Relaxed point defects in InGa2S4 (P1)

Each is one defect in a periodic cell, named by the atoms that it adds and removes. Nearby atoms may have rearranged, and its site needn't be the most stable one. Unless it was free, the lattice is the bulk crystal's, which may come from another functional.

In in place of one S atom (Ga16In9S31, charge -1), relaxed in r2SCAN+rVV10:
56
Lattice="6.2291 -4.2541 7.9716 -6.6334 -4.2291 8.3175 -4.0595 -8.2926 -8.115" pbc="T T T"
S -2.962 -7.959 -4.611
In -5.178 -8.577 -3.649
Ga -1.928 -6.723 -2.928
S -2.112 -11.089 -2.779
S -3.035 -4.769 -2.63
S -5.103 -9.604 -1.49
Ga -0.962 -9.779 -1.196
Ga -7.289 -9.885 -0.981
S -1.852 -7.73 -0.941
Ga -1.716 -3.156 -0.927
In -4.767 -6.916 0.023
S -1.096 -10.977 0.733
S -2.27 -4.649 0.846
S -7.531 -11.022 0.921
S 2.046 -9.353 1.707
S -4.416 -9.244 1.833
S 0.775 -2.804 1.783
Ga -0.115 -9.68 2.274
Ga -6.606 -9.617 2.374
Ga -1.275 -3.527 2.439
S -1.248 -7.699 2.519
Ga 3.181 -8.13 3.248
Ga 2.018 -1.772 3.306
Ga -3.387 -8.021 3.394
S 2.102 -6.043 3.377
S -4.272 -5.942 3.439
S -3.186 -12.291 3.478
In -5.456 -12.787 4.394
S -0.008 -10.564 4.423
In -0.088 -6.586 4.412
S -6.452 -10.521 4.576
S -1.14 -4.318 4.617
In -6.39 -7.037 5.041
Ga 3.149 -4.788 5.049
Ga -2.104 -11.097 5.148
Ga -3.305 -4.912 5.201
S -3.283 -9.151 5.426
S -4.441 -2.906 5.58
S -5.391 -13.93 6.54
S -0.031 -7.572 6.601
S -2.041 -12.077 7.143
Ga -2.21 -7.786 7.077
S 2.84 -5.635 7.076
S -3.455 -5.908 7.187
In -5.622 -8.519 7.675
In 5.407 -4.385 7.99
In -4.741 -11.61 8.065
In 0.153 -4.93 8.058
S -2.517 -8.95 8.976
S 0.657 -7.251 9.921
S -1.456 -11.888 10.616
Ga -1.451 -7.806 10.587
S 3.845 -5.713 10.646
S -2.551 -5.708 10.699
Ga 1.746 -6.143 11.513
S -1.364 -8.712 12.68

In in place of one S atom (Ga16In9S31, charge -3), relaxed in r2SCAN+rVV10:
56
Lattice="6.2291 -4.2541 7.9716 -6.6334 -4.2291 8.3175 -4.0595 -8.2926 -8.115" pbc="T T T"
Ga -2.051 -10.084 -4.656
S -2.945 -7.944 -4.538
In -5.175 -8.525 -3.595
Ga -1.905 -6.778 -2.809
S -2.11 -11.097 -2.669
S -3.177 -4.953 -2.564
S -8.478 -11.144 -2.494
S -5.112 -9.579 -1.44
Ga -0.992 -9.869 -1.109
Ga -2.092 -3.564 -1.062
Ga -7.291 -9.845 -0.895
S -1.76 -7.755 -0.805
In -4.686 -7.018 0.11
S -1.151 -11.054 0.793
S -2.225 -4.675 0.898
S -7.525 -11.068 0.952
S 1.983 -9.323 1.729
S 0.802 -2.69 1.771
S -4.362 -9.368 1.925
In 1.917 -5.304 2.073
Ga -0.165 -9.691 2.261
Ga -6.536 -9.753 2.452
Ga -1.258 -3.444 2.458
S -1.309 -7.745 2.657
Ga 2.831 -7.721 3.326
Ga -3.336 -8.183 3.515
S -3.209 -12.269 3.598
S -4.314 -6.081 3.599
In 0.391 -6.569 4.338
S -0.073 -10.563 4.472
In -6.61 -6.59 4.504
In -5.441 -12.845 4.565
Ga 2.944 -5.153 4.592
S -1.193 -4.332 4.555
S -6.445 -10.577 4.662
Ga -2.134 -11.076 5.288
Ga -3.251 -4.859 5.279
S -3.384 -9.169 5.594
S -5.396 -14.043 6.649
S -0.073 -7.581 6.624
S -6.53 -7.487 6.748
S 3.204 -5.748 6.922
Ga -2.215 -7.714 7.102
S -2.078 -12.074 7.266
S -3.347 -5.793 7.28
In 5.914 -4.694 7.658
In 0.402 -5.041 7.86
In -5.014 -11.562 8.059
S -2.337 -8.91 9.042
S 0.789 -7.167 9.934
Ga -1.317 -7.665 10.595
S -1.441 -12.072 10.658
S 3.884 -5.639 10.663
S -2.541 -5.672 10.798
Ga 1.815 -6.068 11.567
S -1.257 -8.54 12.682

In in place of one S atom (Ga16In9S31, charge +2, atomic moments summing to 0.7 μB), loosely relaxed in r2SCAN+rVV10:
56
Lattice="6.2291 -4.2541 7.9716 -6.6334 -4.2291 8.3175 -4.0595 -8.2926 -8.115" pbc="T T T"
Ga -2.013 -10.011 -4.807
S -3.023 -7.951 -4.633
In -5.242 -8.578 -3.652
Ga -1.98 -6.765 -2.943
S -5.163 -9.593 -1.483
Ga -1.778 -3.358 -1.34
Ga -1.06 -9.774 -1.198
Ga -7.338 -9.906 -0.965
S -1.942 -7.736 -0.944
In 1.583 -12.39 -0.07
In -4.833 -6.964 0.017
S -1.754 -4.661 0.52
S -1.079 -11.011 0.687
S -7.7 -10.944 0.971
S 1.972 -9.323 1.719
S 0.826 -2.647 1.674
S -4.478 -9.272 1.843
Ga -0.244 -9.664 2.264
Ga -1.27 -3.365 2.263
Ga -6.647 -9.618 2.409
S -1.388 -7.678 2.511
Ga 3.131 -8.086 3.221
S 2.073 -5.977 3.315
S -3.188 -12.241 3.482
Ga -3.476 -8.113 3.455
S -4.537 -6.091 3.736
In -0.153 -6.538 4.337
In -5.46 -12.696 4.353
S -0.066 -10.543 4.41
S -1.246 -4.292 4.388
S -6.513 -10.47 4.612
Ga 3.17 -4.75 5.009
In -6.633 -6.782 5.088
Ga -2.153 -11.055 5.178
Ga -3.324 -4.844 5.249
S 3.068 -9.054 5.291
S 1.913 -2.827 5.31
S -3.373 -9.136 5.52
S -5.459 -13.924 6.484
S 0.017 -7.532 6.512
Ga -2.169 -7.727 7.016
S 3.197 -5.739 7.009
S -2.077 -12.064 7.183
S -3.245 -5.77 7.259
In -4.651 -11.93 7.954
In 0.054 -4.911 7.979
In -5.137 -9.16 8.741
S -2.376 -8.936 8.938
S 0.715 -7.205 9.857
Ga -1.371 -7.711 10.539
S 3.826 -5.641 10.553
S -2.529 -5.656 10.685
S -1.432 -11.833 10.778
Ga 1.747 -6.096 11.483
S -1.349 -8.593 12.65
S 1.738 -7.117 13.53

In in place of one S atom (Ga16In9S31, charge +4, atomic moments summing to 0.6 μB), loosely relaxed in r2SCAN+rVV10:
56
Lattice="6.2291 -4.2541 7.9716 -6.6334 -4.2291 8.3175 -4.0595 -8.2926 -8.115" pbc="T T T"
S -3.015 -8.009 -4.825
In -5.215 -8.464 -3.849
Ga -2.118 -6.551 -3.195
S -2.089 -11.034 -2.776
S -5.023 -9.587 -1.647
Ga -2.129 -3.305 -1.301
Ga -7.191 -9.856 -1.14
Ga -1.074 -9.698 -1.111
S -1.964 -7.572 -1.098
In -4.374 -7.586 -0.14
S -2.488 -4.549 0.605
S -1.292 -10.894 0.757
S -7.841 -10.768 0.849
S 0.882 -3.076 1.645
S -4.442 -9.271 1.833
S 1.888 -9.037 2.202
Ga -1.289 -3.426 2.192
Ga -0.293 -9.673 2.296
Ga -6.64 -9.603 2.465
S -1.343 -7.629 2.488
Ga 1.902 -1.854 3.224
S -3.233 -12.294 3.478
Ga -3.366 -8.062 3.454
S 2.393 -6.072 3.493
S -4.315 -5.96 3.505
In 0.085 -6.447 4.145
Ga 3.358 -8.333 4.167
In -5.483 -12.824 4.423
S -1.134 -4.268 4.369
S -6.489 -10.569 4.548
S -0.134 -10.531 4.472
In -6.535 -6.47 4.523
Ga -2.261 -11.044 5.14
Ga 3.215 -4.67 5.094
Ga -3.169 -4.853 5.212
S -3.407 -9.093 5.501
S -4.37 -2.863 5.501
S 0.078 -7.462 6.406
S -5.463 -14.018 6.588
S -6.511 -7.546 6.672
Ga -2.113 -7.755 6.98
S -1.997 -12.072 7.158
S -3.142 -5.767 7.233
S 3.31 -5.49 7.151
In 0.343 -4.676 7.844
In -6.227 -5.068 8.096
In -3.735 -13.503 8.347
In 0.972 -9.14 8.345
S -1.838 -9.099 8.817
S 0.641 -7.013 9.838
Ga -1.48 -7.641 10.492
S 3.878 -5.619 10.459
S -2.622 -5.66 10.658
S -1.628 -11.983 10.821
Ga 1.895 -6.054 11.453
S -1.287 -8.432 12.62

In in place of one S atom (Ga16In9S31, charge -2, atomic moments summing to 0.6 μB), relaxed in r2SCAN+rVV10:
56
Lattice="6.2291 -4.2541 7.9716 -6.6334 -4.2291 8.3175 -4.0595 -8.2926 -8.115" pbc="T T T"
Ga -2.025 -10.067 -4.679
S -2.954 -7.954 -4.537
In -5.179 -8.542 -3.584
Ga -1.895 -6.826 -2.8
S -3.18 -5.005 -2.476
S -5.118 -9.605 -1.434
Ga -0.949 -9.917 -1.148
Ga -2.066 -3.557 -1.031
Ga -7.309 -9.844 -0.9
S -1.779 -7.834 -0.815
In -4.713 -7.021 0.097
S -1.036 -11.125 0.751
S -2.214 -4.68 0.916
S -7.621 -11.022 0.966
S 1.989 -9.213 1.812
S 0.827 -2.677 1.753
S -4.466 -9.342 1.937
In 1.866 -5.205 2.044
Ga -0.164 -9.725 2.255
Ga -6.642 -9.711 2.474
Ga -1.229 -3.447 2.457
S -1.378 -7.808 2.58
Ga -3.384 -8.201 3.52
S -3.182 -12.257 3.583
Ga 2.793 -7.795 3.557
S -4.29 -6.07 3.605
In 0.301 -6.689 4.23
In -5.418 -12.812 4.54
S -0.06 -10.566 4.465
Ga 3.129 -5.155 4.531
S -1.114 -4.39 4.536
In -6.555 -6.572 4.554
S -6.464 -10.56 4.672
Ga -2.127 -11.07 5.286
Ga -3.197 -4.865 5.286
S 2.033 -2.893 5.374
S -3.401 -9.177 5.598
S -4.385 -2.868 5.593
S -0.084 -7.566 6.575
S -5.347 -13.976 6.655
S -6.512 -7.469 6.791
S 3.155 -5.769 6.843
Ga -2.227 -7.72 7.088
S -2.073 -12.057 7.267
S -3.317 -5.779 7.292
In 5.799 -4.592 7.706
In 0.34 -5.01 7.83
In -4.995 -11.537 8.093
S -2.356 -8.908 9.047
S 0.793 -7.157 9.9
Ga -1.306 -7.641 10.572
S 3.905 -5.656 10.658
S -1.555 -12.021 10.777
S -2.517 -5.645 10.779
Ga 1.822 -6.07 11.543
S -1.219 -8.503 12.68

Ga in place of one In atom (Ga17In7S32, charge +2), loosely relaxed in r2SCAN+rVV10:
56
Lattice="6.2291 -4.2541 7.9716 -6.6334 -4.2291 8.3175 -4.0595 -8.2926 -8.115" pbc="T T T"
S -3.051 -8.022 -4.654
In -5.248 -8.511 -3.591
Ga -1.956 -6.844 -2.967
S -2.196 -11.139 -2.682
S -5.204 -9.629 -1.471
Ga -1.86 -3.594 -1.22
Ga -0.995 -9.774 -1.093
Ga -7.396 -9.791 -0.915
S -1.983 -7.73 -0.942
In -4.925 -7.112 -0.04
S -1.242 -10.957 0.78
S -2.682 -4.433 0.754
S -7.639 -10.941 0.983
S 1.983 -9.248 1.643
S 0.8 -2.991 1.723
S -4.415 -9.235 1.878
Ga -0.16 -9.698 2.233
Ga -1.333 -3.365 2.349
Ga -6.56 -9.689 2.454
S -1.259 -7.638 2.568
Ga 3.087 -8.104 3.189
Ga -3.35 -8.062 3.445
S 2.118 -5.981 3.403
Ga 1.875 -1.874 3.359
Ga -2.246 -14.25 3.491
S -3.261 -12.213 3.51
S -4.291 -5.945 3.58
S -0.085 -10.525 4.416
In -0.081 -6.493 4.409
In -5.492 -12.799 4.49
In -6.526 -6.502 4.518
S -1.186 -4.256 4.49
S -6.498 -10.52 4.627
Ga 3.08 -4.73 5.071
Ga -2.167 -11.047 5.214
S 3.094 -9.104 5.259
Ga -3.254 -4.793 5.3
S -3.331 -9.067 5.513
S 0.023 -7.799 6.533
S -5.443 -13.854 6.642
S -6.358 -7.49 6.72
S 3.261 -5.802 7.098
S -2.152 -12.007 7.206
Ga -2.279 -7.76 7.17
S -3.121 -5.695 7.319
In -5.064 -11.261 8.058
Ga 1.647 -7.202 8.065
In -6.012 -4.762 8.27
S -2.43 -9.015 8.996
S 0.633 -7.211 10.091
Ga -1.653 -7.671 10.536
S 3.828 -5.599 10.606
S -1.46 -11.903 10.652
S -2.678 -5.648 10.757
S -1.409 -8.498 12.706
S 1.745 -7.104 13.573

Ga in place of one In atom (Ga17In7S32, charge -2), loosely relaxed in r2SCAN+rVV10:
56
Lattice="6.2291 -4.2541 7.9716 -6.6334 -4.2291 8.3175 -4.0595 -8.2926 -8.115" pbc="T T T"
S -2.985 -8.023 -4.621
In -5.225 -8.563 -3.665
Ga -1.933 -6.831 -2.923
S -8.471 -11.104 -2.557
S -3.192 -4.918 -2.615
S -5.131 -9.571 -1.486
Ga -0.885 -9.832 -1.124
Ga -7.329 -9.812 -0.974
Ga -2.102 -3.517 -1.016
S -1.876 -7.792 -0.933
In -4.826 -6.98 0.048
S -1.154 -10.979 0.773
S -7.619 -11.029 0.882
S -2.278 -4.694 0.863
S 1.931 -9.25 1.711
S 0.908 -2.943 1.747
S -4.499 -9.203 1.856
Ga -6.654 -9.696 2.347
Ga -0.245 -9.617 2.284
Ga -1.213 -3.464 2.372
S -1.476 -7.752 2.646
Ga 3.034 -8.135 3.296
Ga 2.016 -1.852 3.338
S 2.095 -6.037 3.434
S -4.125 -5.632 3.354
S -3.175 -12.23 3.559
Ga -3.991 -7.921 3.671
In -0.189 -6.571 4.337
S -0.032 -10.56 4.436
In -5.413 -12.836 4.491
S -6.499 -10.577 4.552
Ga -6.169 -7.461 4.632
S -1.046 -4.222 4.564
Ga 3.311 -4.841 5.049
Ga -3.221 -4.791 5.174
Ga -2.098 -11.042 5.26
S 2.066 -2.878 5.378
S -3.331 -9.168 5.594
S -0.04 -7.521 6.561
S -5.325 -13.826 6.674
S -6.569 -7.523 6.83
Ga -2.222 -7.782 7.119
S 3.134 -5.745 7.077
S -2.066 -12.03 7.248
S -3.264 -5.759 7.19
In -6.217 -4.94 7.996
In 0.224 -4.947 7.963
In -5.02 -11.18 8.169
S -2.447 -8.933 9.023
S 0.67 -7.113 9.882
Ga -1.382 -7.796 10.61
S 3.882 -5.673 10.575
S -1.517 -11.967 10.812
S -2.527 -5.717 10.779
Ga 1.8 -6.063 11.482
S -1.235 -8.814 12.623

Ga in place of one In atom (Ga17In7S32, charge +1, atomic moments summing to 0.7 μB), loosely relaxed in r2SCAN+rVV10:
56
Lattice="6.2291 -4.2541 7.9716 -6.6334 -4.2291 8.3175 -4.0595 -8.2926 -8.115" pbc="T T T"
S -3.039 -8.02 -4.64
In -5.263 -8.531 -3.638
Ga -1.956 -6.849 -2.958
S -2.147 -11.149 -2.663
S -3.102 -4.855 -2.654
S -5.216 -9.556 -1.467
Ga -0.965 -9.79 -1.091
Ga -1.797 -3.58 -1.149
Ga -7.412 -9.751 -0.928
S -1.978 -7.759 -0.945
In -4.906 -7.036 -0.062
S -1.2 -10.972 0.782
S -2.284 -4.623 0.818
S -7.677 -10.904 0.966
S 1.99 -9.232 1.691
S -4.471 -9.184 1.841
S 0.896 -2.96 1.77
Ga -0.16 -9.693 2.247
Ga -6.6 -9.665 2.447
Ga -1.229 -3.383 2.379
S -1.297 -7.658 2.519
Ga 3.065 -8.086 3.263
Ga -2.254 -14.264 3.427
Ga -3.376 -8.065 3.431
S 2.102 -5.977 3.429
Ga 1.954 -1.847 3.396
S -3.241 -12.2 3.494
S -4.276 -5.927 3.555
S -0.071 -10.528 4.42
In -0.144 -6.466 4.354
In -5.453 -12.774 4.505
In -6.516 -6.458 4.511
S -1.169 -4.215 4.546
S -6.508 -10.511 4.616
Ga 3.098 -4.796 5.147
Ga -2.164 -11.022 5.2
Ga -3.271 -4.747 5.286
S -2.318 -15.349 5.437
S -3.427 -9.103 5.476
S -0.208 -7.752 6.411
S -5.409 -13.813 6.667
S -6.306 -7.46 6.7
Ga -2.389 -7.733 7.127
S 3.204 -5.896 7.124
S -2.153 -11.96 7.205
S -3.252 -5.672 7.296
Ga 1.623 -7.679 7.995
In -5.066 -11.23 8.114
In -6.078 -4.814 8.247
S -2.51 -8.951 8.997
S 0.608 -7.217 10.084
Ga -1.622 -7.65 10.53
S 3.851 -5.634 10.572
S -1.493 -11.882 10.681
S -2.628 -5.603 10.771
S -1.432 -8.494 12.702

Ga in place of one In atom (Ga17In7S32, charge -1, atomic moments summing to 0.6 μB), loosely relaxed in r2SCAN+rVV10:
56
Lattice="6.2291 -4.2541 7.9716 -6.6334 -4.2291 8.3175 -4.0595 -8.2926 -8.115" pbc="T T T"
S -2.991 -8.04 -4.62
In -5.232 -8.57 -3.65
Ga -1.938 -6.828 -2.932
S -3.172 -4.899 -2.638
S -8.496 -11.131 -2.524
S -5.162 -9.58 -1.473
Ga -0.929 -9.844 -1.123
Ga -2.023 -3.535 -1.021
Ga -7.355 -9.796 -0.928
S -1.918 -7.805 -0.945
In -4.836 -6.971 0
S -1.232 -10.982 0.783
S -2.312 -4.712 0.87
S -7.566 -10.982 0.957
S 1.948 -9.301 1.696
S 0.887 -2.962 1.738
S -4.461 -9.191 1.89
Ga -0.196 -9.716 2.274
Ga -1.235 -3.465 2.348
Ga -6.622 -9.635 2.447
S -1.305 -7.69 2.569
Ga 3.053 -8.148 3.263
Ga 1.996 -1.88 3.34
S 2.114 -6.032 3.419
S -3.218 -12.259 3.523
Ga -3.42 -8.013 3.478
S -4.267 -5.882 3.587
S -0.076 -10.564 4.441
In -0.107 -6.546 4.408
In -5.46 -12.806 4.488
Ga -6.414 -6.801 4.51
S -1.087 -4.249 4.538
S -6.486 -10.53 4.613
Ga 3.281 -4.88 5.086
Ga -2.168 -11.061 5.222
Ga -3.207 -4.781 5.272
S 2.049 -2.919 5.38
S -3.383 -9.112 5.503
S -0.043 -7.582 6.575
S -5.373 -13.857 6.65
S -6.514 -7.467 6.744
Ga -2.242 -7.767 7.105
S 3.167 -5.772 7.109
S -2.124 -12.015 7.222
S -3.202 -5.722 7.283
In 0.245 -4.972 8.015
In -5.02 -11.257 8.148
In -6.242 -4.954 8.1
S -2.47 -8.95 8.988
S 0.705 -7.206 9.917
Ga -1.396 -7.789 10.545
S 3.864 -5.679 10.596
S -1.563 -11.923 10.656
S -2.534 -5.743 10.784
Ga 1.786 -6.084 11.51
S -1.238 -8.819 12.614

Ga in place of one S atom (Ga17In8S31, charge +1), relaxed in r2SCAN+rVV10:
56
Lattice="6.2291 -4.2541 7.9716 -6.6334 -4.2291 8.3175 -4.0595 -8.2926 -8.115" pbc="T T T"
S -3.005 -8.007 -4.594
In -5.259 -8.642 -3.685
Ga -1.97 -6.788 -2.909
S -5.173 -9.642 -1.503
Ga -1.873 -3.35 -1.33
Ga -0.992 -9.82 -1.165
Ga -7.358 -9.871 -0.983
S -1.953 -7.795 -0.934
In -4.863 -7.032 -0.013
S -1.669 -4.692 0.473
S -1.063 -11.049 0.715
S -7.651 -10.98 0.952
S 1.928 -9.261 1.681
S 0.858 -2.718 1.72
S -4.492 -9.314 1.846
Ga -1.229 -3.415 2.245
Ga -0.252 -9.694 2.27
Ga -6.656 -9.644 2.446
S -1.386 -7.699 2.518
Ga 3.107 -8.11 3.229
Ga 2.068 -1.788 3.335
Ga -3.469 -8.142 3.444
S 2.103 -6.009 3.359
S -3.177 -12.299 3.479
S -4.55 -6.137 3.748
In -0.119 -6.567 4.34
In -5.426 -12.764 4.407
S -0.053 -10.599 4.406
S -1.245 -4.336 4.377
S -6.502 -10.52 4.632
Ga 3.178 -4.777 5.046
In -6.671 -6.796 5.116
Ga -2.13 -11.127 5.191
Ga -3.315 -4.89 5.241
S 3.045 -9.101 5.297
S 1.928 -2.845 5.349
S -3.319 -9.185 5.483
S -4.482 -2.909 5.565
S 0.033 -7.588 6.512
S -5.419 -13.829 6.585
Ga -2.14 -7.788 7.036
S 3.178 -5.731 7.052
S -2.12 -12.083 7.196
S -3.21 -5.81 7.252
In -4.916 -11.485 8.034
Ga -5.32 -8.444 7.957
In 0.229 -5.007 7.986
In -4.34 -16.211 8.46
S -2.532 -8.927 8.946
S 0.695 -7.292 9.867
Ga -1.424 -7.777 10.518
S 3.805 -5.715 10.536
S -2.517 -5.678 10.717
S -1.447 -11.873 10.78
Ga 1.742 -6.162 11.477
S -1.35 -8.598 12.662

Ga in place of one S atom (Ga17In8S31, charge +3), loosely relaxed in r2SCAN+rVV10:
56
Lattice="6.2291 -4.2541 7.9716 -6.6334 -4.2291 8.3175 -4.0595 -8.2926 -8.115" pbc="T T T"
S -3.05 -8.093 -4.746
In -5.267 -8.656 -3.701
Ga -2.023 -6.838 -3.033
S -5.245 -9.536 -1.477
Ga -1.805 -3.424 -1.334
Ga -1.056 -9.74 -1.185
Ga -7.416 -9.844 -0.983
S -2.065 -7.769 -1.018
In 2.082 -12.004 -0.016
In -4.866 -6.882 0.015
S -1.766 -4.785 0.467
S -0.956 -11.062 0.629
S -7.751 -10.918 0.944
S 0.97 -3.043 1.621
S 1.933 -9.231 1.662
S -4.508 -9.273 1.811
Ga -0.291 -9.688 2.249
Ga -1.281 -3.521 2.203
Ga -6.673 -9.586 2.375
S -1.428 -7.704 2.479
Ga 3.173 -8.146 3.217
Ga 2.081 -1.849 3.25
S -3.126 -12.241 3.424
Ga -3.531 -8.105 3.428
S 2.091 -6.03 3.415
S -4.571 -6.082 3.723
In -5.406 -12.634 4.289
In -0.239 -6.586 4.342
S -0.045 -10.582 4.369
S -1.254 -4.315 4.385
S -6.568 -10.472 4.559
Ga -2.15 -11.028 5.143
In -6.629 -6.797 5.134
Ga 3.226 -4.719 5.112
S 3.037 -9.122 5.249
Ga -3.355 -4.841 5.239
S 1.946 -2.818 5.317
S -3.437 -9.152 5.493
S -0.081 -7.609 6.511
S -5.444 -13.588 6.566
Ga -2.282 -7.708 6.982
S 3.127 -5.839 7.001
S -2.18 -11.981 7.18
S -3.345 -5.768 7.255
In 0.19 -4.967 7.936
In -4.673 -11.672 8.076
S -2.379 -8.897 9.004
Ga -4.619 -9.321 9.469
S 0.742 -7.261 9.837
S 3.9 -5.727 10.455
Ga -1.315 -7.667 10.631
S -2.5 -5.655 10.671
S -1.433 -11.797 10.768
Ga 1.812 -6.112 11.416
S -1.311 -8.561 12.732
S 1.734 -7.086 13.488

Ga in place of one S atom (Ga17In8S31, charge -1), loosely relaxed in r2SCAN+rVV10:
56
Lattice="6.2291 -4.2541 7.9716 -6.6334 -4.2291 8.3175 -4.0595 -8.2926 -8.115" pbc="T T T"
S -3.029 -8.066 -4.684
In -5.225 -8.598 -3.639
Ga -1.987 -6.844 -2.995
S -3.231 -4.972 -2.671
S -5.165 -9.592 -1.465
Ga -0.969 -9.789 -1.247
S -1.951 -7.788 -0.976
Ga -1.725 -3.806 -1.006
Ga -7.357 -9.811 -0.942
In -4.88 -6.909 0.02
S -1.032 -10.987 0.694
S -7.64 -10.857 1.01
S -2.646 -4.635 0.972
S 0.74 -2.95 1.618
S 2.071 -9.235 1.683
S -4.419 -9.202 1.857
Ga -0.081 -9.65 2.246
Ga -1.335 -3.543 2.337
Ga -6.59 -9.534 2.457
S -1.246 -7.667 2.482
Ga 1.946 -1.892 3.208
Ga 3.186 -8.114 3.306
S 2.154 -6.017 3.35
Ga -3.365 -7.993 3.405
S -3.236 -12.273 3.461
S -4.318 -5.951 3.605
In -5.5 -12.807 4.378
S -0.044 -10.572 4.384
In -0.05 -6.549 4.356
S -1.099 -4.28 4.515
S -6.504 -10.537 4.611
Ga 3.238 -4.833 5.042
Ga -2.148 -11.068 5.129
Ga -3.208 -4.835 5.249
In -6.353 -6.597 5.346
S 1.964 -2.88 5.297
S -3.303 -9.106 5.425
S -4.431 -2.871 5.586
S 0.012 -7.61 6.513
S -5.4 -13.833 6.563
S 3.221 -5.844 7.011
S -2.112 -12.01 7.142
Ga -2.183 -7.753 7.07
S -3.114 -5.714 7.274
Ga -5.724 -8.391 7.442
In 0.353 -5.024 7.944
In -4.892 -11.351 8.058
In 5.432 -4.31 8.072
S -2.464 -8.96 8.939
S 0.659 -7.208 9.897
Ga -1.46 -7.738 10.502
S 3.837 -5.696 10.62
S -2.612 -5.679 10.657
S -1.346 -11.812 10.974
Ga 1.739 -6.112 11.505
S -1.341 -8.495 12.648

Ga in place of one S atom (Ga17In8S31, charge -3), loosely relaxed in r2SCAN+rVV10:
56
Lattice="6.2291 -4.2541 7.9716 -6.6334 -4.2291 8.3175 -4.0595 -8.2926 -8.115" pbc="T T T"
Ga -2.064 -10.115 -4.668
S -2.977 -7.981 -4.571
In -5.211 -8.533 -3.623
Ga -1.935 -6.785 -2.849
S -2.087 -11.122 -2.667
S -3.18 -4.93 -2.603
S -8.497 -11.129 -2.521
S -5.145 -9.57 -1.457
Ga -0.973 -9.859 -1.101
Ga -2.098 -3.554 -1.071
Ga -7.329 -9.821 -0.914
S -1.838 -7.766 -0.852
In -4.737 -7.013 0.077
S -1.195 -11.02 0.803
S -7.546 -11.043 0.939
S -2.253 -4.679 0.877
S 1.97 -9.328 1.738
S 0.843 -2.826 1.79
S -4.384 -9.34 1.907
Ga -0.177 -9.686 2.264
Ga -6.554 -9.734 2.442
Ga 2.043 -5.447 2.394
Ga -1.262 -3.461 2.432
S -1.313 -7.726 2.637
Ga 2.835 -7.738 3.292
Ga -3.341 -8.167 3.495
S -3.226 -12.273 3.579
S -4.32 -6.062 3.598
In 0.366 -6.526 4.296
S -0.089 -10.565 4.47
In -6.617 -6.578 4.499
S -1.201 -4.315 4.547
In -5.45 -12.85 4.58
S -6.472 -10.583 4.637
Ga 2.993 -5.063 4.674
Ga -2.157 -11.077 5.274
Ga -3.259 -4.836 5.27
S -3.401 -9.16 5.573
S -0.1 -7.566 6.572
S -5.386 -13.953 6.701
S -6.521 -7.542 6.721
S 3.241 -5.729 6.938
Ga -2.239 -7.724 7.108
S -2.122 -12.059 7.255
S -3.359 -5.77 7.276
In 0.435 -5.057 7.851
In -6.495 -4.901 8.076
In -5.089 -11.366 8.234
S -2.446 -8.895 9.051
S 0.759 -7.19 9.913
S -1.453 -12.045 10.644
Ga -1.354 -7.682 10.574
S 3.876 -5.647 10.621
S -2.551 -5.673 10.81
Ga 1.802 -6.072 11.526
S -1.264 -8.522 12.688

Ga in place of one S atom (Ga17In8S31, charge +2, atomic moments summing to 0.7 μB), loosely relaxed in r2SCAN+rVV10:
56
Lattice="6.2291 -4.2541 7.9716 -6.6334 -4.2291 8.3175 -4.0595 -8.2926 -8.115" pbc="T T T"
S -3.021 -7.989 -4.678
In -5.234 -8.607 -3.671
Ga -1.978 -6.784 -2.979
S -5.187 -9.593 -1.491
Ga -1.762 -3.388 -1.337
Ga -1.038 -9.774 -1.216
Ga -7.372 -9.859 -0.964
S -1.954 -7.754 -0.978
In 1.548 -12.357 -0.051
In -4.858 -6.965 -0.007
S -1.753 -4.712 0.491
S -1.062 -11.023 0.674
S -7.7 -10.937 0.958
S 1.953 -9.222 1.626
S 0.916 -2.806 1.633
S -4.464 -9.274 1.827
Ga -0.219 -9.66 2.243
Ga -1.238 -3.439 2.222
Ga -6.63 -9.628 2.392
S -1.386 -7.686 2.494
Ga 3.159 -8.123 3.181
Ga 2.056 -1.758 3.277
Ga -3.477 -8.106 3.441
S 2.098 -6.009 3.406
S -3.155 -12.254 3.462
S -4.532 -6.086 3.736
In -5.418 -12.715 4.359
S -0.042 -10.559 4.376
In -0.187 -6.57 4.353
S -1.227 -4.302 4.378
S -6.509 -10.496 4.589
In -6.623 -6.796 5.092
Ga 3.198 -4.729 5.058
Ga -2.134 -11.05 5.163
Ga -3.313 -4.839 5.243
S 3.074 -9.066 5.256
S 1.914 -2.825 5.304
S -3.394 -9.147 5.499
S -5.445 -13.886 6.511
S -0.024 -7.585 6.524
Ga -2.224 -7.737 7.001
S 3.194 -5.77 7.021
S -2.115 -12.024 7.172
S -3.237 -5.758 7.261
In -4.793 -11.693 7.887
In 0.073 -4.94 7.964
S -2.428 -8.908 8.983
Ga -4.846 -9.228 9.307
S 0.719 -7.238 9.844
S 3.873 -5.691 10.517
Ga -1.359 -7.69 10.582
S -2.515 -5.652 10.681
S -1.406 -11.834 10.765
Ga 1.778 -6.115 11.452
S -1.329 -8.589 12.682
S 1.756 -7.108 13.51
